Relaxed crystal structures

Y24Al7TcO48 (P1), relaxed in r2SCAN:
{"group": "P1", "cell": {"a": 10.33, "b": 11.047, "c": 10.335, "alpha": 90.07, "beta": 117.17, "gamma": 89.99}, "sites": [["Y", "1a", 0.75, 0.3968, 0.25], ["Y", "1a", 0.0047, 0.6022, 0.5044], ["Y", "1a", 0.3367, 0.1027, 0.6397], ["Y", "1a", 0.8855, 0.8947, 0.5787], ["Y", "1a", 0.1396, 0.1027, 0.8355], ["Y", "1a", 0.0781, 0.8963, 0.3856], ["Y", "1a", 0.5061, 0.8948, 0.5039], ["Y", "1a", 0.7562, 0.1012, 0.7547], ["Y", "1a", 0.0774, 0.6047, 0.8847], ["Y", "1a", 0.638, 0.3934, 0.8274], ["Y", "1a", 0.8859, 0.6052, 0.0785], ["Y", "1a", 0.8285, 0.3911, 0.631], ["Y", "1a", 0.2605, 0.3993, 0.7602], ["Y", "1a", 0.5049, 0.6033, 0.0047], ["Y", "1a", 0.8249, 0.104, 0.1334], ["Y", "1a", 0.3867, 0.8913, 0.0797], ["Y", "1a", 0.6354, 0.1039, 0.3254], ["Y", "1a", 0.5797, 0.891, 0.8863], ["Y", "1a", 0.0046, 0.8952, 0.006], ["Y", "1a", 0.2554, 0.1015, 0.2561], ["Y", "1a", 0.5791, 0.6047, 0.3863], ["Y", "1a", 0.1357, 0.3964, 0.3253], ["Y", "1a", 0.3853, 0.6052, 0.578], ["Y", "1a", 0.3288, 0.3925, 0.1365], ["Tc", "1a", 0.9863, 0.2081, 0.4773], ["Al", "1a", 0.2125, 0.8051, 0.7125], ["Al", "1a", 0.7146, 0.6924, 0.7135], ["Al", "1a", 0.9638, 0.3043, 0.9618], ["Al", "1a", 0.4639, 0.1935, 0.9627], ["Al", "1a", 0.7138, 0.8051, 0.2136], ["Al", "1a", 0.2139, 0.6934, 0.2145], ["Al", "1a", 0.4622, 0.304, 0.4633], ["O", "1a", 0.1563, 0.2129, 0.6563], ["O", "1a", 0.877, 0.7888, 0.377], ["O", "1a", 0.8864, 0.048, 0.3866], ["O", "1a", 0.1478, 0.9544, 0.6482], ["O", "1a", 0.9418, 0.2659, 0.283], ["O", "1a", 0.0547, 0.7368, 0.7078], ["O", "1a", 0.7848, 0.2619, 0.4393], ["O", "1a", 0.2078, 0.7369, 0.5547], ["O", "1a", 0.9492, 0.9823, 0.7894], ["O", "1a", 0.037, 0.016, 0.1983], ["O", "1a", 0.2896, 0.9823, 0.4491], ["O", "1a", 0.6985, 0.0148, 0.537], ["O", "1a", 0.877, 0.7121, 0.8773], ["O", "1a", 0.6267, 0.2849, 0.6251], ["O", "1a", 0.6531, 0.5431, 0.65], ["O", "1a", 0.9023, 0.454, 0.9012], ["O", "1a", 0.7094, 0.7609, 0.5557], ["O", "1a", 0.8048, 0.236, 0.9538], ["O", "1a", 0.5556, 0.7591, 0.708], ["O", "1a", 0.9595, 0.2369, 0.8029], ["O", "1a", 0.6972, 0.4846, 0.0353], ["O", "1a", 0.788, 0.5152, 0.4469], ["O", "1a", 0.0381, 0.4825, 0.6976], ["O", "1a", 0.4493, 0.5165, 0.7874], ["O", "1a", 0.6256, 0.2118, 0.1246], ["O", "1a", 0.3759, 0.786, 0.8758], ["O", "1a", 0.4007, 0.0441, 0.8995], ["O", "1a", 0.6467, 0.952, 0.1461], ["O", "1a", 0.463, 0.2621, 0.8073], ["O", "1a", 0.5561, 0.7366, 0.209], ["O", "1a", 0.3083, 0.262, 0.9619], ["O", "1a", 0.7087, 0.7366, 0.0557], ["O", "1a", 0.4475, 0.9813, 0.2876], ["O", "1a", 0.5411, 0.0121, 0.6988], ["O", "1a", 0.7877, 0.9816, 0.9475], ["O", "1a", 0.1991, 0.0126, 0.0404], ["O", "1a", 0.3778, 0.7118, 0.3771], ["O", "1a", 0.1264, 0.2854, 0.1257], ["O", "1a", 0.151, 0.5437, 0.1538], ["O", "1a", 0.4001, 0.4536, 0.4015], ["O", "1a", 0.2083, 0.7595, 0.0555], ["O", "1a", 0.3027, 0.237, 0.4586], ["O", "1a", 0.0559, 0.762, 0.2092], ["O", "1a", 0.4543, 0.2361, 0.3041], ["O", "1a", 0.1973, 0.4816, 0.5374], ["O", "1a", 0.2877, 0.5164, 0.9491], ["O", "1a", 0.5359, 0.4847, 0.1972], ["O", "1a", 0.948, 0.5161, 0.2872]]}

Y24Al7OsO48 (Cm), relaxed in r2SCAN:
{"group": "Cm", "cell": {"a": 10.768, "b": 17.633, "c": 11.052, "beta": 90.26}, "sites": [["Y", "2a", 0, 0, 0], ["Y", "2a", 0.2453, 0, 0.8004], ["Y", "2a", 0.4917, 0, 0.008], ["Y", "2a", 0.7432, 0, 0.8005], ["Y", "4b", 0.2203, 0.3482, 0.0106], ["Y", "4b", 0.2197, 0.4032, 0.5072], ["Y", "4b", 0.2206, 0.0968, 0.5125], ["Y", "4b", 0.2214, 0.1549, 0.0098], ["Y", "4b", 0.2424, 0.2507, 0.3014], ["Y", "4b", 0.4652, 0.0953, 0.3003], ["Y", "4b", 0.4702, 0.3461, 0.797], ["Y", "4b", 0.4713, 0.1539, 0.7994], ["Y", "4b", 0.4749, 0.402, 0.3007], ["Y", "4b", 0.4928, 0.2491, 0.5082], ["Al", "2a", 0.1999, 0, 0.2084], ["Al", "2a", 0.4513, 0, 0.5984], ["Al", "2a", 0.9505, 0, 0.597], ["Al", "4b", 0.2025, 0.2507, 0.7104], ["Al", "4b", 0.4515, 0.2506, 0.0993], ["Os", "2a", 0.7215, 0, 0.1898], ["O", "2a", 0.114, 0, 0.6164], ["O", "2a", 0.1359, 0, 0.3572], ["O", "2a", 0.3618, 0, 0.1911], ["O", "2a", 0.3818, 0, 0.4523], ["O", "2a", 0.615, 0, 0.6116], ["O", "2a", 0.6165, 0, 0.3467], ["O", "2a", 0.8858, 0, 0.4473], ["O", "2a", 0.8916, 0, 0.1832], ["O", "4b", 0.1001, 0.4196, 0.1445], ["O", "4b", 0.1045, 0.3303, 0.3887], ["O", "4b", 0.1068, 0.1707, 0.39], ["O", "4b", 0.1068, 0.4203, 0.8882], ["O", "4b", 0.1084, 0.0809, 0.8849], ["O", "4b", 0.1149, 0.2507, 0.1176], ["O", "4b", 0.1201, 0.1741, 0.6432], ["O", "4b", 0.121, 0.3272, 0.6421], ["O", "4b", 0.1215, 0.0774, 0.1398], ["O", "4b", 0.1402, 0.2515, 0.8595], ["O", "4b", 0.3541, 0.1705, 0.4226], ["O", "4b", 0.3564, 0.0808, 0.92], ["O", "4b", 0.3568, 0.3301, 0.4203], ["O", "4b", 0.3577, 0.4196, 0.9179], ["O", "4b", 0.3656, 0.2497, 0.6913], ["O", "4b", 0.3669, 0.1756, 0.1674], ["O", "4b", 0.37, 0.3282, 0.1663], ["O", "4b", 0.3695, 0.4234, 0.6647], ["O", "4b", 0.371, 0.0765, 0.6674], ["O", "4b", 0.3897, 0.2506, 0.9496]]}

Y24Al7IrO48 (P1), relaxed in r2SCAN:
{"group": "P1", "cell": {"a": 10.331, "b": 11.048, "c": 10.356, "alpha": 89.86, "beta": 117.33, "gamma": 89.85}, "sites": [["Y", "1a", 0.75, 0.3968, 0.25], ["Y", "1a", 0.0022, 0.6038, 0.4995], ["Y", "1a", 0.329, 0.1082, 0.6311], ["Y", "1a", 0.8817, 0.8923, 0.5762], ["Y", "1a", 0.1352, 0.1067, 0.83], ["Y", "1a", 0.075, 0.897, 0.3784], ["Y", "1a", 0.5021, 0.8982, 0.4984], ["Y", "1a", 0.752, 0.1038, 0.7478], ["Y", "1a", 0.074, 0.6063, 0.8802], ["Y", "1a", 0.6352, 0.3965, 0.8231], ["Y", "1a", 0.883, 0.6058, 0.0742], ["Y", "1a", 0.8282, 0.3902, 0.6262], ["Y", "1a", 0.2577, 0.4028, 0.7559], ["Y", "1a", 0.5033, 0.6049, 0.0014], ["Y", "1a", 0.8185, 0.1038, 0.1218], ["Y", "1a", 0.384, 0.8943, 0.0751], ["Y", "1a", 0.6327, 0.1093, 0.3219], ["Y", "1a", 0.5739, 0.8937, 0.8789], ["Y", "1a", 0.0017, 0.8968, -0.0002], ["Y", "1a", 0.251, 0.1043, 0.25], ["Y", "1a", 0.5762, 0.6063, 0.3819], ["Y", "1a", 0.1367, 0.3988, 0.3225], ["Y", "1a", 0.3831, 0.6085, 0.5741], ["Y", "1a", 0.3268, 0.3949, 0.1317], ["Ir", "1a", 0.997, 0.185, 0.4638], ["Al", "1a", 0.2084, 0.8081, 0.7076], ["Al", "1a", 0.7105, 0.6941, 0.7094], ["Al", "1a", 0.9611, 0.3064, 0.9586], ["Al", "1a", 0.4605, 0.1959, 0.9571], ["Al", "1a", 0.7103, 0.8066, 0.2079], ["Al", "1a", 0.2111, 0.6954, 0.2094], ["Al", "1a", 0.4619, 0.3071, 0.459], ["O", "1a", 0.149, 0.2222, 0.6529], ["O", "1a", 0.8735, 0.79, 0.3723], ["O", "1a", 0.8801, 0.0427, 0.3691], ["O", "1a", 0.1399, 0.9574, 0.6418], ["O", "1a", 0.9417, 0.2628, 0.2772], ["O", "1a", 0.0516, 0.7385, 0.7033], ["O", "1a", 0.7867, 0.2651, 0.4415], ["O", "1a", 0.2045, 0.7404, 0.5505], ["O", "1a", 0.9459, 0.9844, 0.7836], ["O", "1a", 0.0328, 0.0169, 0.1895], ["O", "1a", 0.2851, 0.9849, 0.4426], ["O", "1a", 0.6964, 0.0164, 0.5314], ["O", "1a", 0.8736, 0.7138, 0.8725], ["O", "1a", 0.6252, 0.2875, 0.6218], ["O", "1a", 0.6479, 0.5455, 0.6461], ["O", "1a", 0.9001, 0.4565, 0.8989], ["O", "1a", 0.7056, 0.762, 0.5515], ["O", "1a", 0.8015, 0.2379, 0.949], ["O", "1a", 0.5518, 0.7627, 0.7026], ["O", "1a", 0.9564, 0.2388, 0.8008], ["O", "1a", 0.6954, 0.4849, 0.0325], ["O", "1a", 0.7859, 0.518, 0.443], ["O", "1a", 0.0358, 0.4854, 0.6936], ["O", "1a", 0.4472, 0.5205, 0.784], ["O", "1a", 0.6228, 0.213, 0.1199], ["O", "1a", 0.3721, 0.7895, 0.8708], ["O", "1a", 0.3956, 0.0474, 0.8923], ["O", "1a", 0.6419, 0.9532, 0.1381], ["O", "1a", 0.4594, 0.2654, 0.8021], ["O", "1a", 0.553, 0.7386, 0.2043], ["O", "1a", 0.3056, 0.2647, 0.9575], ["O", "1a", 0.7054, 0.7378, 0.0507], ["O", "1a", 0.4451, 0.9854, 0.2824], ["O", "1a", 0.5352, 0.0165, 0.6915], ["O", "1a", 0.7828, 0.9826, 0.9391], ["O", "1a", 0.1958, 0.0157, 0.0348], ["O", "1a", 0.3745, 0.7149, 0.3724], ["O", "1a", 0.1246, 0.2879, 0.1222], ["O", "1a", 0.1491, 0.5456, 0.1498], ["O", "1a", 0.3982, 0.4565, 0.3964], ["O", "1a", 0.205, 0.762, 0.0506], ["O", "1a", 0.3027, 0.2407, 0.4536], ["O", "1a", 0.0523, 0.7629, 0.2039], ["O", "1a", 0.4529, 0.2393, 0.2999], ["O", "1a", 0.1965, 0.4852, 0.533], ["O", "1a", 0.2855, 0.5193, 0.9452], ["O", "1a", 0.5345, 0.4859, 0.1939], ["O", "1a", 0.9462, 0.5151, 0.2836]]}

Y24Al7ReO48 (P1), relaxed in r2SCAN:
{"group": "P1", "cell": {"a": 10.383, "b": 11.06, "c": 10.35, "alpha": 89.88, "beta": 117.49, "gamma": 89.91}, "sites": [["Y", "1a", 0.75, 0.3968, 0.25], ["Y", "1a", 0.005, 0.6024, 0.495], ["Y", "1a", 0.3321, 0.1064, 0.624], ["Y", "1a", 0.8821, 0.8886, 0.5723], ["Y", "1a", 0.1356, 0.1047, 0.827], ["Y", "1a", 0.082, 0.8946, 0.3776], ["Y", "1a", 0.5054, 0.8962, 0.493], ["Y", "1a", 0.7529, 0.1021, 0.7421], ["Y", "1a", 0.0754, 0.603, 0.8753], ["Y", "1a", 0.6355, 0.3936, 0.8203], ["Y", "1a", 0.8839, 0.6031, 0.07], ["Y", "1a", 0.8236, 0.3906, 0.6183], ["Y", "1a", 0.2587, 0.4009, 0.7502], ["Y", "1a", 0.505, 0.6033, -0.0029], ["Y", "1a", 0.8157, 0.0985, 0.112], ["Y", "1a", 0.3861, 0.8938, 0.0713], ["Y", "1a", 0.6314, 0.1145, 0.3206], ["Y", "1a", 0.5748, 0.8907, 0.8737], ["Y", "1a", 0.0029, 0.894, -0.0046], ["Y", "1a", 0.2508, 0.1025, 0.2464], ["Y", "1a", 0.5775, 0.606, 0.3769], ["Y", "1a", 0.1448, 0.4019, 0.3188], ["Y", "1a", 0.3864, 0.6084, 0.5716], ["Y", "1a", 0.3278, 0.393, 0.1263], ["Re", "1a", 1.0096, 0.165, 0.4569], ["Al", "1a", 0.2098, 0.8069, 0.7057], ["Al", "1a", 0.7126, 0.6916, 0.7055], ["Al", "1a", 0.9613, 0.3049, 0.9542], ["Al", "1a", 0.4614, 0.1935, 0.9534], ["Al", "1a", 0.7146, 0.8048, 0.204], ["Al", "1a", 0.2136, 0.6942, 0.2042], ["Al", "1a", 0.4646, 0.3059, 0.4546], ["O", "1a", 0.1467, 0.2167, 0.6414], ["O", "1a", 0.8779, 0.7865, 0.3681], ["O", "1a", 0.8862, 0.0342, 0.3859], ["O", "1a", 0.1403, 0.9565, 0.642], ["O", "1a", 0.9586, 0.2612, 0.2969], ["O", "1a", 0.0539, 0.7358, 0.6997], ["O", "1a", 0.753, 0.2783, 0.4273], ["O", "1a", 0.2084, 0.7404, 0.5491], ["O", "1a", 0.9468, 0.9825, 0.7795], ["O", "1a", 0.0298, 0.0142, 0.1842], ["O", "1a", 0.291, 0.9794, 0.4366], ["O", "1a", 0.6979, 0.0148, 0.5274], ["O", "1a", 0.8762, 0.7113, 0.8681], ["O", "1a", 0.6238, 0.2849, 0.6214], ["O", "1a", 0.6495, 0.5434, 0.6413], ["O", "1a", 0.9001, 0.4548, 0.8968], ["O", "1a", 0.7065, 0.7603, 0.5476], ["O", "1a", 0.8041, 0.2353, 0.9482], ["O", "1a", 0.5549, 0.7597, 0.6994], ["O", "1a", 0.9561, 0.2373, 0.796], ["O", "1a", 0.6961, 0.4835, 0.0295], ["O", "1a", 0.7889, 0.5239, 0.4383], ["O", "1a", 0.0366, 0.4814, 0.688], ["O", "1a", 0.4488, 0.5179, 0.7801], ["O", "1a", 0.6261, 0.211, 0.1155], ["O", "1a", 0.3746, 0.7878, 0.8674], ["O", "1a", 0.3982, 0.0446, 0.8915], ["O", "1a", 0.6516, 0.9526, 0.1347], ["O", "1a", 0.4591, 0.2632, 0.7982], ["O", "1a", 0.5564, 0.7392, 0.2001], ["O", "1a", 0.306, 0.2624, 0.9516], ["O", "1a", 0.7071, 0.7353, 0.0457], ["O", "1a", 0.4469, 0.9853, 0.2772], ["O", "1a", 0.5377, 0.0132, 0.687], ["O", "1a", 0.7834, 0.9801, 0.9332], ["O", "1a", 0.1959, 0.0137, 0.0312], ["O", "1a", 0.3767, 0.7131, 0.3679], ["O", "1a", 0.1241, 0.2867, 0.1184], ["O", "1a", 0.1531, 0.5441, 0.1448], ["O", "1a", 0.4007, 0.4553, 0.3916], ["O", "1a", 0.2072, 0.7609, 0.0454], ["O", "1a", 0.306, 0.2417, 0.4513], ["O", "1a", 0.0557, 0.7604, 0.1996], ["O", "1a", 0.4446, 0.2363, 0.2915], ["O", "1a", 0.2001, 0.4853, 0.5294], ["O", "1a", 0.2868, 0.5173, 0.9392], ["O", "1a", 0.5349, 0.4849, 0.1892], ["O", "1a", 0.95, 0.511, 0.2791]]}

Y24Al7OsO48 (Cm), relaxed in PBE0:
{"group": "Cm", "cell": {"a": 10.74, "b": 17.613, "c": 11.047, "beta": 90.18}, "sites": [["Y", "2a", 0, 0, 0], ["Y", "2a", 0.2456, 0, 0.8001], ["Y", "2a", 0.4923, 0, 0.007], ["Y", "2a", 0.7439, 0, 0.8005], ["Y", "4b", 0.2203, 0.3477, 0.0096], ["Y", "4b", 0.2206, 0.4029, 0.5076], ["Y", "4b", 0.2216, 0.0969, 0.5119], ["Y", "4b", 0.2219, 0.1545, 0.0095], ["Y", "4b", 0.2433, 0.2507, 0.3011], ["Y", "4b", 0.4667, 0.0955, 0.2988], ["Y", "4b", 0.4708, 0.3463, 0.7967], ["Y", "4b", 0.4717, 0.1536, 0.7985], ["Y", "4b", 0.476, 0.4018, 0.2998], ["Y", "4b", 0.4936, 0.2491, 0.5073], ["Al", "2a", 0.2002, 0, 0.2079], ["Al", "2a", 0.4514, 0, 0.5976], ["Al", "2a", 0.9507, 0, 0.5966], ["Al", "4b", 0.2026, 0.2505, 0.7099], ["Al", "4b", 0.4514, 0.2507, 0.0986], ["Os", "2a", 0.7208, 0, 0.1906], ["O", "2a", 0.1145, 0, 0.6149], ["O", "2a", 0.1348, 0, 0.356], ["O", "2a", 0.3623, 0, 0.1912], ["O", "2a", 0.381, 0, 0.4522], ["O", "2a", 0.6155, 0, 0.6103], ["O", "2a", 0.6162, 0, 0.3451], ["O", "2a", 0.8844, 0, 0.4477], ["O", "2a", 0.8913, 0, 0.184], ["O", "4b", 0.1004, 0.4199, 0.1419], ["O", "4b", 0.1056, 0.3305, 0.3882], ["O", "4b", 0.1074, 0.4202, 0.8872], ["O", "4b", 0.1077, 0.1707, 0.3895], ["O", "4b", 0.1086, 0.0809, 0.8848], ["O", "4b", 0.1151, 0.2504, 0.1163], ["O", "4b", 0.1204, 0.1741, 0.6424], ["O", "4b", 0.1211, 0.3269, 0.6412], ["O", "4b", 0.1218, 0.0772, 0.139], ["O", "4b", 0.1394, 0.2514, 0.8585], ["O", "4b", 0.3552, 0.1705, 0.4216], ["O", "4b", 0.3568, 0.0808, 0.9192], ["O", "4b", 0.3577, 0.3301, 0.4197], ["O", "4b", 0.3578, 0.4197, 0.918], ["O", "4b", 0.3661, 0.2497, 0.6914], ["O", "4b", 0.367, 0.1757, 0.167], ["O", "4b", 0.3699, 0.3281, 0.166], ["O", "4b", 0.3699, 0.4235, 0.6649], ["O", "4b", 0.3712, 0.0764, 0.667], ["O", "4b", 0.3888, 0.2507, 0.9495]]}

Y24Al7RhO48 (P1), relaxed in r2SCAN:
{"group": "P1", "cell": {"a": 10.333, "b": 11.05, "c": 10.347, "alpha": 89.8, "beta": 117.35, "gamma": 89.8}, "sites": [["Y", "1a", 0.75, 0.3968, 0.25], ["Y", "1a", 0.0006, 0.6048, 0.4982], ["Y", "1a", 0.3282, 0.11, 0.6309], ["Y", "1a", 0.8791, 0.8928, 0.5739], ["Y", "1a", 0.1343, 0.1092, 0.8279], ["Y", "1a", 0.0738, 0.8955, 0.3762], ["Y", "1a", 0.5, 0.8992, 0.4975], ["Y", "1a", 0.7506, 0.1051, 0.7466], ["Y", "1a", 0.073, 0.6076, 0.8788], ["Y", "1a", 0.6339, 0.3973, 0.8224], ["Y", "1a", 0.8817, 0.6062, 0.0726], ["Y", "1a", 0.8262, 0.3921, 0.626], ["Y", "1a", 0.2556, 0.4032, 0.7535], ["Y", "1a", 0.502, 0.6052, 0.0001], ["Y", "1a", 0.8185, 0.1051, 0.122], ["Y", "1a", 0.3824, 0.8955, 0.0733], ["Y", "1a", 0.6303, 0.1101, 0.321], ["Y", "1a", 0.5731, 0.8948, 0.8782], ["Y", "1a", 0.0005, 0.8982, -0.0023], ["Y", "1a", 0.2493, 0.1054, 0.2484], ["Y", "1a", 0.5746, 0.607, 0.3804], ["Y", "1a", 0.1353, 0.3988, 0.3227], ["Y", "1a", 0.3818, 0.6096, 0.5729], ["Y", "1a", 0.3252, 0.3962, 0.1307], ["Rh", "1a", 0.9866, 0.1797, 0.463], ["Al", "1a", 0.2065, 0.8104, 0.7055], ["Al", "1a", 0.709, 0.695, 0.7079], ["Al", "1a", 0.96, 0.3076, 0.9578], ["Al", "1a", 0.4596, 0.197, 0.9567], ["Al", "1a", 0.7084, 0.8069, 0.206], ["Al", "1a", 0.2098, 0.6959, 0.2075], ["Al", "1a", 0.4601, 0.3078, 0.4581], ["O", "1a", 0.148, 0.2246, 0.6482], ["O", "1a", 0.8718, 0.7894, 0.3703], ["O", "1a", 0.8754, 0.0386, 0.367], ["O", "1a", 0.1371, 0.96, 0.6379], ["O", "1a", 0.9469, 0.2625, 0.2827], ["O", "1a", 0.0503, 0.7405, 0.7017], ["O", "1a", 0.7852, 0.2651, 0.4428], ["O", "1a", 0.2032, 0.742, 0.549], ["O", "1a", 0.9448, 0.9862, 0.7812], ["O", "1a", 0.0318, 0.0174, 0.1888], ["O", "1a", 0.2827, 0.9867, 0.4418], ["O", "1a", 0.6941, 0.0171, 0.5305], ["O", "1a", 0.8723, 0.7151, 0.8707], ["O", "1a", 0.6234, 0.2884, 0.6212], ["O", "1a", 0.6469, 0.5465, 0.6448], ["O", "1a", 0.8984, 0.4575, 0.8975], ["O", "1a", 0.7035, 0.7628, 0.5494], ["O", "1a", 0.8011, 0.2391, 0.9492], ["O", "1a", 0.5505, 0.7638, 0.7013], ["O", "1a", 0.955, 0.2403, 0.7996], ["O", "1a", 0.6944, 0.4853, 0.032], ["O", "1a", 0.7846, 0.5185, 0.4417], ["O", "1a", 0.0341, 0.4868, 0.6923], ["O", "1a", 0.4461, 0.5211, 0.7827], ["O", "1a", 0.6224, 0.2137, 0.1197], ["O", "1a", 0.3703, 0.7914, 0.8687], ["O", "1a", 0.3935, 0.049, 0.8907], ["O", "1a", 0.6388, 0.9532, 0.135], ["O", "1a", 0.4591, 0.2663, 0.8019], ["O", "1a", 0.5512, 0.7389, 0.2025], ["O", "1a", 0.3045, 0.2657, 0.9566], ["O", "1a", 0.7039, 0.7382, 0.0489], ["O", "1a", 0.4431, 0.9862, 0.2811], ["O", "1a", 0.5341, 0.0176, 0.6907], ["O", "1a", 0.782, 0.9841, 0.9385], ["O", "1a", 0.1941, 0.0172, 0.0329], ["O", "1a", 0.3728, 0.7159, 0.3708], ["O", "1a", 0.1235, 0.289, 0.1213], ["O", "1a", 0.1479, 0.5465, 0.1477], ["O", "1a", 0.397, 0.4574, 0.3955], ["O", "1a", 0.2036, 0.7633, 0.0488], ["O", "1a", 0.3008, 0.2416, 0.4527], ["O", "1a", 0.0507, 0.7631, 0.2017], ["O", "1a", 0.4509, 0.24, 0.299], ["O", "1a", 0.1953, 0.4874, 0.5319], ["O", "1a", 0.2842, 0.5203, 0.9439], ["O", "1a", 0.5337, 0.4859, 0.193], ["O", "1a", 0.9447, 0.5156, 0.2823]]}

Y24Al7WO48 (P1), relaxed in r2SCAN:
{"group": "P1", "cell": {"a": 10.344, "b": 11.057, "c": 10.359, "alpha": 89.97, "beta": 117.41, "gamma": 89.81}, "sites": [["Y", "1a", 0.75, 0.3968, 0.25], ["Y", "1a", 0.0018, 0.6024, 0.4996], ["Y", "1a", 0.3259, 0.1078, 0.628], ["Y", "1a", 0.8803, 0.8896, 0.5764], ["Y", "1a", 0.1355, 0.1047, 0.831], ["Y", "1a", 0.0762, 0.8959, 0.3813], ["Y", "1a", 0.5019, 0.8964, 0.4987], ["Y", "1a", 0.7507, 0.102, 0.7472], ["Y", "1a", 0.0737, 0.6041, 0.8804], ["Y", "1a", 0.6346, 0.3953, 0.8229], ["Y", "1a", 0.8822, 0.6055, 0.0741], ["Y", "1a", 0.8281, 0.3881, 0.6259], ["Y", "1a", 0.257, 0.4001, 0.755], ["Y", "1a", 0.5026, 0.6037, 0.001], ["Y", "1a", 0.8159, 0.1018, 0.1177], ["Y", "1a", 0.3836, 0.8932, 0.0754], ["Y", "1a", 0.6317, 0.1075, 0.3232], ["Y", "1a", 0.5718, 0.8925, 0.8781], ["Y", "1a", 0.0012, 0.8953, 0.0001], ["Y", "1a", 0.2501, 0.1029, 0.2513], ["Y", "1a", 0.5759, 0.6053, 0.3818], ["Y", "1a", 0.1389, 0.401, 0.3214], ["Y", "1a", 0.3832, 0.6079, 0.5751], ["Y", "1a", 0.3272, 0.3932, 0.1311], ["W", "1a", 0.9925, 0.1754, 0.4591], ["Al", "1a", 0.2076, 0.8064, 0.7094], ["Al", "1a", 0.7101, 0.6923, 0.7097], ["Al", "1a", 0.9608, 0.305, 0.9588], ["Al", "1a", 0.4608, 0.1941, 0.9577], ["Al", "1a", 0.7112, 0.805, 0.2084], ["Al", "1a", 0.211, 0.6948, 0.2092], ["Al", "1a", 0.4627, 0.3065, 0.4586], ["O", "1a", 0.1443, 0.2193, 0.6492], ["O", "1a", 0.8739, 0.7844, 0.3725], ["O", "1a", 0.8805, 0.0319, 0.3871], ["O", "1a", 0.1396, 0.9559, 0.6465], ["O", "1a", 0.9486, 0.267, 0.2889], ["O", "1a", 0.0512, 0.736, 0.7039], ["O", "1a", 0.7926, 0.2625, 0.4415], ["O", "1a", 0.2048, 0.7397, 0.5522], ["O", "1a", 0.9448, 0.9828, 0.7839], ["O", "1a", 0.0295, 0.0161, 0.1898], ["O", "1a", 0.2866, 0.9808, 0.441], ["O", "1a", 0.6946, 0.0148, 0.5323], ["O", "1a", 0.8735, 0.7123, 0.8725], ["O", "1a", 0.626, 0.2862, 0.6215], ["O", "1a", 0.6471, 0.5439, 0.6465], ["O", "1a", 0.8993, 0.4546, 0.8988], ["O", "1a", 0.7047, 0.7597, 0.5516], ["O", "1a", 0.8019, 0.2363, 0.9506], ["O", "1a", 0.5517, 0.7611, 0.7031], ["O", "1a", 0.9557, 0.2368, 0.8011], ["O", "1a", 0.6951, 0.4838, 0.0325], ["O", "1a", 0.7854, 0.5159, 0.4431], ["O", "1a", 0.0355, 0.4828, 0.6935], ["O", "1a", 0.4467, 0.5185, 0.7839], ["O", "1a", 0.6243, 0.2116, 0.1209], ["O", "1a", 0.3721, 0.7875, 0.8718], ["O", "1a", 0.3966, 0.0453, 0.8953], ["O", "1a", 0.6455, 0.9527, 0.1398], ["O", "1a", 0.4594, 0.2636, 0.8027], ["O", "1a", 0.5531, 0.7381, 0.2044], ["O", "1a", 0.3057, 0.2629, 0.9574], ["O", "1a", 0.7043, 0.7367, 0.05], ["O", "1a", 0.4452, 0.9846, 0.2822], ["O", "1a", 0.534, 0.0148, 0.6915], ["O", "1a", 0.7814, 0.9813, 0.9387], ["O", "1a", 0.1947, 0.0142, 0.0361], ["O", "1a", 0.3743, 0.7131, 0.3725], ["O", "1a", 0.1244, 0.2868, 0.1225], ["O", "1a", 0.1491, 0.545, 0.1491], ["O", "1a", 0.3986, 0.4556, 0.3956], ["O", "1a", 0.2049, 0.7609, 0.0503], ["O", "1a", 0.3044, 0.2409, 0.4535], ["O", "1a", 0.0526, 0.7625, 0.2037], ["O", "1a", 0.4533, 0.2381, 0.2996], ["O", "1a", 0.1965, 0.484, 0.533], ["O", "1a", 0.2852, 0.5173, 0.9447], ["O", "1a", 0.5344, 0.4848, 0.1934], ["O", "1a", 0.9465, 0.5154, 0.2831]]}

Y24Al7RuO48 (Cm), relaxed in r2SCAN:
{"group": "Cm", "cell": {"a": 10.756, "b": 17.654, "c": 11.063, "beta": 90.29}, "sites": [["Y", "2a", 0, 0, 0], ["Y", "2a", 0.2457, 0, 0.7966], ["Y", "2a", 0.4938, 0, 0.0036], ["Y", "2a", 0.7448, 0, 0.7978], ["Y", "4b", 0.2211, 0.403, 0.5076], ["Y", "4b", 0.2219, 0.0963, 0.5074], ["Y", "4b", 0.2225, 0.3452, 0.0038], ["Y", "4b", 0.2237, 0.1538, 0.0064], ["Y", "4b", 0.244, 0.2509, 0.2973], ["Y", "4b", 0.4677, 0.0968, 0.2961], ["Y", "4b", 0.4723, 0.3464, 0.7939], ["Y", "4b", 0.4725, 0.1535, 0.7948], ["Y", "4b", 0.4753, 0.4026, 0.2939], ["Y", "4b", 0.4943, 0.25, 0.5038], ["Al", "2a", 0.2042, 0, 0.206], ["Al", "2a", 0.4531, 0, 0.5956], ["Al", "2a", 0.9522, 0, 0.5932], ["Al", "4b", 0.2039, 0.25, 0.7063], ["Al", "4b", 0.454, 0.2504, 0.0952], ["Ru", "2a", 0.717, 0, 0.2128], ["O", "2a", 0.1156, 0, 0.6125], ["O", "2a", 0.1397, 0, 0.3544], ["O", "2a", 0.3676, 0, 0.1885], ["O", "2a", 0.3833, 0, 0.4491], ["O", "2a", 0.6164, 0, 0.6171], ["O", "2a", 0.6224, 0, 0.3692], ["O", "2a", 0.8865, 0, 0.4439], ["O", "2a", 0.8978, 0, 0.1801], ["O", "4b", 0.1066, 0.3306, 0.3846], ["O", "4b", 0.1083, 0.1707, 0.3855], ["O", "4b", 0.1084, 0.42, 0.8847], ["O", "4b", 0.1096, 0.0809, 0.8823], ["O", "4b", 0.1097, 0.4181, 0.1358], ["O", "4b", 0.1174, 0.2494, 0.1136], ["O", "4b", 0.1215, 0.1736, 0.6391], ["O", "4b", 0.1216, 0.3263, 0.6386], ["O", "4b", 0.127, 0.0774, 0.1371], ["O", "4b", 0.1422, 0.251, 0.8555], ["O", "4b", 0.3565, 0.1702, 0.4174], ["O", "4b", 0.3585, 0.0802, 0.9161], ["O", "4b", 0.3577, 0.3305, 0.4165], ["O", "4b", 0.3588, 0.4194, 0.9159], ["O", "4b", 0.3671, 0.2499, 0.6872], ["O", "4b", 0.3705, 0.1751, 0.1638], ["O", "4b", 0.3713, 0.3272, 0.1616], ["O", "4b", 0.3716, 0.0766, 0.6634], ["O", "4b", 0.3716, 0.4236, 0.6618], ["O", "4b", 0.3918, 0.2498, 0.9456]]}
